Relaxed structures from a DFT study of atomic H adsorbed on Al/Sc-terminated Al3Sc(111) precovered with 14.6 N per nm²

They can include metastable forms and reference structures, such as a clean host or a free molecule. Learned potentials proposed many of the starting structures, and made any amorphous part.

A slab (Al48HN17Sc16), relaxed in rev-vdW-DF2 with the first 32 atoms held:
82
Lattice="11.5808 0 0 -5.7904 10.0292 0 0 0 22.5" pbc="T T F"
Sc 0 0 6
Al 2.895 0 6
Sc 5.79 0 6
Al 8.686 0 6
Al -1.448 2.507 6
Al 1.448 2.507 6
Al 4.343 2.507 6
Al 7.238 2.507 6
Sc -2.895 5.015 6
Al 0 5.015 6
Sc 2.895 5.015 6
Al 5.79 5.015 6
Al -4.343 7.522 6
Al -1.448 7.522 6
Al 1.448 7.522 6
Al 4.343 7.522 6
Al 1.448 0.836 8.364
Al 4.343 0.836 8.364
Al 7.238 0.836 8.364
Al 10.133 0.836 8.364
Sc 0 3.343 8.364
Al 2.895 3.343 8.364
Sc 5.79 3.343 8.364
Al 8.686 3.343 8.364
Al -1.448 5.85 8.364
Al 1.448 5.85 8.364
Al 4.343 5.85 8.364
Al 7.238 5.85 8.364
Sc -2.895 8.358 8.364
Al 0 8.358 8.364
Sc 2.895 8.358 8.364
Al 5.79 8.358 8.364
Al -2.925 6.53 10.465
Al -1.426 4.063 10.627
Al -4.293 9.334 10.555
Al 5.784 1.601 10.748
Al 1.457 4.251 10.708
Al 4.356 4.279 10.676
Sc -0.145 6.649 10.675
Al 4.37 9.284 10.651
Al 0.076 1.694 10.812
Sc 5.822 6.811 10.818
Sc 8.666 1.628 10.898
Al -1.562 9.084 10.967
Al 7.239 4.21 11.131
Al 2.756 6.692 11.088
Al 1.275 9.153 11.2
Sc 2.928 1.733 11.277
N -1.827 7.331 11.866
N -3.421 9.662 12.401
N 0.497 1.784 12.77
N 6.192 7.339 12.834
Al -3.495 7.822 12.76
Al -1.112 2.627 13.04
N 7.591 4.446 12.977
N 2.861 6.704 13.041
N 8.914 1.605 13.056
Sc -2.084 5.437 13.081
Sc 5.942 9.658 13.123
N 1.421 9.18 13.208
Sc 3.029 4.732 13.416
Al 1.19 7.374 13.453
Al 3.096 9.852 13.484
N 3.59 2.261 13.611
Sc 5.917 0.607 13.815
Al 4.5 7.179 13.788
Al 6.764 5.823 13.883
Al 3.158 0.393 13.958
Al 8.089 2.988 14.039
Al 1.681 2.407 14.076
N 4.984 5.218 14.319
N -3.181 6.84 14.338
N 4.442 8.963 14.272
Al 5.133 3.342 14.384
N -1.563 3.828 14.38
N -0.183 6.54 14.398
N 1.586 4.058 14.731
Al -1.577 7.686 14.742
N -1.33 9.455 14.678
N 6.541 2.319 14.762
Al -0.03 4.766 14.829
H 1.732 0.817 14.898

A slab (Al48HN17Sc16), relaxed in rev-vdW-DF2 with the first 32 atoms held:
82
Lattice="11.5808 0 0 -5.7904 10.0292 0 0 0 22.5" pbc="T T F"
Sc 0 0 6
Al 2.895 0 6
Sc 5.79 0 6
Al 8.686 0 6
Al -1.448 2.507 6
Al 1.448 2.507 6
Al 4.343 2.507 6
Al 7.238 2.507 6
Sc -2.895 5.015 6
Al 0 5.015 6
Sc 2.895 5.015 6
Al 5.79 5.015 6
Al -4.343 7.522 6
Al -1.448 7.522 6
Al 1.448 7.522 6
Al 4.343 7.522 6
Al 1.448 0.836 8.364
Al 4.343 0.836 8.364
Al 7.238 0.836 8.364
Al 10.133 0.836 8.364
Sc 0 3.343 8.364
Al 2.895 3.343 8.364
Sc 5.79 3.343 8.364
Al 8.686 3.343 8.364
Al -1.448 5.85 8.364
Al 1.448 5.85 8.364
Al 4.343 5.85 8.364
Al 7.238 5.85 8.364
Sc -2.895 8.358 8.364
Al 0 8.358 8.364
Sc 2.895 8.358 8.364
Al 5.79 8.358 8.364
Al -2.932 6.521 10.536
Al -4.382 9.348 10.543
Al 5.707 1.725 10.685
Al -1.453 4.097 10.706
Al 1.436 4.215 10.682
Al 4.304 4.314 10.693
Sc -0.088 6.661 10.665
Al 4.276 9.285 10.693
Sc 5.781 6.801 10.764
Sc 8.595 1.629 10.917
Al 0.013 1.671 10.875
Al 2.839 6.696 11.016
Al 7.134 4.184 11.13
Al -1.683 9.031 11.066
Sc 2.898 1.74 11.225
N -0.173 8.238 11.938
Al 0.855 9.789 12.042
N -3.255 9.533 12.382
Al -3.781 7.713 12.648
N 0.322 1.721 12.834
N 5.935 7.315 12.826
N 7.3 4.358 13.043
N 2.501 6.832 12.968
N 8.772 1.614 13.12
Al -1.261 2.631 13.09
Sc -2.366 5.338 13.149
Sc 5.882 9.636 13.228
Sc 2.737 4.816 13.392
N 3.409 2.273 13.521
Al 0.809 7.566 13.494
Al 4.226 7.217 13.702
Al 3.006 9.915 13.68
Al 6.461 5.796 13.846
Al 3.23 0.411 13.918
N 1.28 9.365 13.902
Al 1.555 2.37 14.057
Al 7.858 2.917 14.087
Al 4.949 3.283 14.164
N 4.696 5.193 14.236
N -3.399 6.843 14.27
N 4.358 8.957 14.339
N -1.774 3.809 14.449
N -0.447 6.562 14.491
N 1.366 4.026 14.714
H 1.67 0.733 14.793
Al -0.234 4.776 14.848
Al -1.859 7.676 14.846
N 6.296 2.306 14.911
N -1.567 9.458 15.056
Sc 6.013 0.342 15.294

A slab (Al48N17Sc16), relaxed in rev-vdW-DF2 with the first 32 atoms held:
81
Lattice="11.5808 0 0 -5.7904 10.0292 0 0 0 22.5" pbc="T T F"
Sc 0 0 6
Al 2.895 0 6
Sc 5.79 0 6
Al 8.686 0 6
Al -1.448 2.507 6
Al 1.448 2.507 6
Al 4.343 2.507 6
Al 7.238 2.507 6
Sc -2.895 5.015 6
Al 0 5.015 6
Sc 2.895 5.015 6
Al 5.79 5.015 6
Al -4.343 7.522 6
Al -1.448 7.522 6
Al 1.448 7.522 6
Al 4.343 7.522 6
Al 1.448 0.836 8.364
Al 4.343 0.836 8.364
Al 7.238 0.836 8.364
Al 10.133 0.836 8.364
Sc 0 3.343 8.364
Al 2.895 3.343 8.364
Sc 5.79 3.343 8.364
Al 8.686 3.343 8.364
Al -1.448 5.85 8.364
Al 1.448 5.85 8.364
Al 4.343 5.85 8.364
Al 7.238 5.85 8.364
Sc -2.895 8.358 8.364
Al 0 8.358 8.364
Sc 2.895 8.358 8.364
Al 5.79 8.358 8.364
Al -2.928 6.528 10.532
Al -4.388 9.378 10.557
Al 5.701 1.729 10.686
Al -1.45 4.106 10.704
Al 1.437 4.212 10.67
Al 4.307 4.312 10.692
Sc -0.091 6.666 10.666
Al 4.309 9.294 10.688
Sc 5.786 6.8 10.761
Sc 8.6 1.633 10.916
Al 0.024 1.677 10.879
Al 2.84 6.674 11.035
Al 7.139 4.186 11.122
Al -1.678 9.041 11.076
Sc 2.904 1.761 11.366
N -0.162 8.246 11.931
Al 0.841 9.806 12.066
N -3.242 9.553 12.339
Al -3.791 7.732 12.635
N 0.317 1.75 12.836
N 5.928 7.325 12.808
N 7.293 4.367 13.032
N 2.493 6.806 12.967
N 8.77 1.617 13.105
Al -1.265 2.646 13.088
Sc -2.371 5.354 13.144
Sc 5.945 9.699 13.332
Sc 2.724 4.761 13.435
N 3.4 2.325 13.516
Al 0.812 7.561 13.491
Al 4.219 7.215 13.695
Al 3.006 9.926 13.702
Al 6.457 5.811 13.839
N 1.282 9.364 13.905
Al 3.075 0.415 14.038
Al 7.865 2.929 14.082
Al 4.969 3.299 14.145
Al 1.511 2.316 14.195
N 4.699 5.21 14.24
N -3.408 6.859 14.254
N 4.358 8.96 14.331
N -1.797 3.816 14.446
N -0.465 6.563 14.472
N 1.338 4.032 14.746
Al -1.867 7.687 14.836
N 6.304 2.312 14.9
Al -0.257 4.782 14.862
N -1.573 9.461 15.046
Sc 5.993 0.353 15.28
